Relaxed point defects in OSr4Sb2 (Pnma)

Each is one defect in a periodic cell, named by the atoms that it adds and removes. Nearby atoms may have rearranged, and its site needn't be the most stable one. Unless it was free, the lattice is the bulk crystal's, which may come from another functional.

One interstitial H atom (HO8Sb16Sr32, charge +1), loosely relaxed in r2SCAN:
57
Lattice="9.5624 -7.3964 0 9.5624 7.3964 0 0 0 12.8874" pbc="T T T"
O 16.405 1.9 0.897
Sr 11.194 -2.336 1
O 6.879 1.898 1.022
Sr 14.082 1.983 0.984
Sr 11.156 5.284 1.043
Sr 4.556 1.846 1.115
Sb 10.7 1.88 1.279
Sb 10.704 -5.678 1.497
Sr 7.892 -0.081 1.724
Sr 17.297 -0.096 1.716
Sb 14.392 -1.923 2.237
Sb 4.834 -1.795 2.238
Sr 7.553 -3.785 2.295
Sr 7.561 3.529 2.516
Sr 12.3 0.178 3.887
Sb 9.63 -1.848 4.131
Sr 2.829 0.1 4.142
Sb 9.59 5.603 4.188
Sr 12.543 3.758 4.578
Sr 12.631 -3.545 4.665
Sb 15.434 1.919 4.984
Sr 9.133 -5.727 5.091
Sb 5.871 1.9 5.162
Sr 6.417 -1.499 5.36
Sr 15.917 -1.479 5.377
Sr 9.287 1.761 5.444
O 11.595 1.792 5.405
O 11.568 -5.535 5.665
H 11.059 -5.253 6.488
Sr 9.825 -2.014 7.369
O 7.51 -1.87 7.43
O 7.476 5.559 7.416
Sr 12.696 1.449 7.451
Sr 9.798 5.545 7.462
Sb 3.635 -2.009 7.585
Sr 3.47 1.268 7.643
Sb 13.219 -1.939 7.675
Sr 6.47 -3.855 8.077
Sr 6.532 3.594 8.227
Sb 9.574 -5.548 8.523
Sb 9.517 1.887 8.722
Sr 16.364 -0.161 8.853
Sr 6.996 -0.235 8.993
Sr 11.672 -3.485 10.292
Sr 11.615 3.926 10.406
Sb 14.264 1.88 10.571
Sb 4.744 1.816 10.672
Sr 11.255 0.137 11.158
Sr 1.677 0.207 11.2
Sb 8.412 5.731 11.547
Sr 7.903 -5.185 11.726
Sb 8.442 -1.834 11.677
O 12.266 -1.866 11.836
Sr 5.018 -1.735 11.84
O 2.692 -1.77 11.857
Sr 14.584 -1.766 11.854
Sr 7.965 2.36 11.874

One interstitial H atom (HO8Sb16Sr32, charge -1), relaxed in r2SCAN:
57
Lattice="9.5624 -7.3964 0 9.5624 7.3964 0 0 0 12.8874" pbc="T T T"
Sb 10.592 -5.544 0.903
Sr 4.444 1.842 1.035
O 6.809 1.844 0.983
O 16.368 1.846 0.967
Sb 10.677 1.849 1.147
Sr 14.064 1.844 1.124
Sr 11.279 -1.845 1.154
Sr 11.278 5.541 1.152
Sr 7.821 -3.695 1.894
Sr 7.78 -0.023 1.92
Sr 17.388 -0.013 1.88
Sr 7.773 3.71 1.935
Sb 4.91 -1.906 2.227
Sb 14.472 -1.794 2.225
H 3.655 1.83 3.13
Sb 9.685 -1.868 4.185
Sb 9.69 5.566 4.182
Sr 12.675 -3.783 4.417
Sr 3.113 0.079 4.419
Sr 12.606 3.732 4.543
Sr 12.609 -0.049 4.551
Sr 9.313 -5.547 5.325
Sr 16.08 -1.882 5.285
Sr 6.519 -1.814 5.285
Sb 15.496 1.852 5.295
Sr 9.32 1.844 5.359
O 11.603 -5.551 5.497
Sb 6.032 1.849 5.531
O 11.64 1.843 5.467
O 7.493 -1.86 7.416
O 7.493 5.565 7.417
Sr 9.806 -1.886 7.537
Sr 9.806 5.589 7.535
Sr 12.599 1.848 7.625
Sr 3.07 1.853 7.59
Sb 3.602 -1.878 7.696
Sb 13.165 -1.825 7.699
Sr 6.509 -3.707 8.394
Sr 6.558 0.011 8.431
Sr 16.066 0.015 8.388
Sr 6.561 3.694 8.435
Sb 9.414 -5.549 8.654
Sb 9.464 1.85 8.7
Sb 4.627 1.85 10.61
Sb 14.18 1.849 10.653
Sr 11.268 -3.712 10.91
Sr 1.701 0.02 10.919
Sr 11.28 0.01 10.924
Sr 11.284 3.692 10.911
Sb 8.345 -1.812 11.643
Sb 8.348 5.508 11.644
Sr 7.793 -5.546 11.704
Sr 14.549 -1.85 11.748
Sr 4.985 -1.843 11.75
Sr 7.8 1.852 11.727
O 12.237 -1.853 11.906
O 2.673 -1.843 11.904

One interstitial H atom (HO8Sb16Sr32, atomic moments summing to 0.4 μB), relaxed in r2SCAN:
57
Lattice="9.5624 -7.3964 0 9.5624 7.3964 0 0 0 12.8874" pbc="T T T"
Sr 4.502 1.918 1.037
O 6.823 1.876 1.007
Sr 14.077 1.908 1.032
O 16.395 1.913 0.988
Sr 11.131 -2.2 1.071
Sr 11.17 5.162 1.082
Sb 10.663 -5.593 1.278
Sb 10.675 1.785 1.314
Sr 7.789 -0.072 1.835
Sr 17.359 -0.024 1.858
Sb 14.396 -1.85 2.232
Sb 4.818 -1.845 2.262
Sr 7.522 -3.816 2.447
Sr 7.548 3.565 2.421
Sr 2.744 0.184 3.983
Sr 12.322 0.199 3.964
Sb 9.617 -1.822 4.218
Sb 9.614 5.575 4.188
Sr 12.608 -3.555 4.688
Sr 12.628 3.826 4.716
Sb 15.489 1.89 5.087
Sb 5.92 1.967 5.107
Sr 9.316 -5.528 5.39
O 11.638 -5.539 5.441
Sr 15.967 -1.49 5.412
Sr 6.382 -1.425 5.405
Sr 9.323 1.864 5.391
O 11.645 1.837 5.456
O 7.471 -1.855 7.451
Sr 9.789 -1.885 7.5
Sr 12.704 1.397 7.503
Sr 3.148 1.482 7.5
O 7.488 5.543 7.478
Sr 9.83 5.571 7.464
Sb 3.67 -1.901 7.678
Sb 13.195 -1.969 7.771
Sr 6.442 -3.836 8.131
Sr 6.499 3.551 8.189
Sb 9.45 -5.507 8.688
Sb 9.474 1.818 8.696
Sr 6.78 -0.214 8.929
Sr 16.378 -0.187 8.929
H 9.888 5.705 9.953
Sr 11.575 3.927 10.344
Sr 11.553 -3.542 10.469
Sb 4.679 1.843 10.64
Sb 14.252 1.849 10.621
Sr 1.635 0.084 11.09
Sr 11.229 0.148 11.16
Sb 8.372 -1.712 11.669
Sr 7.909 -5.08 11.83
Sr 14.507 -1.791 11.821
Sr 7.905 2.145 11.837
Sb 8.307 5.603 11.763
O 2.649 -1.863 11.901
Sr 4.966 -1.772 11.868
O 12.204 -1.84 11.895
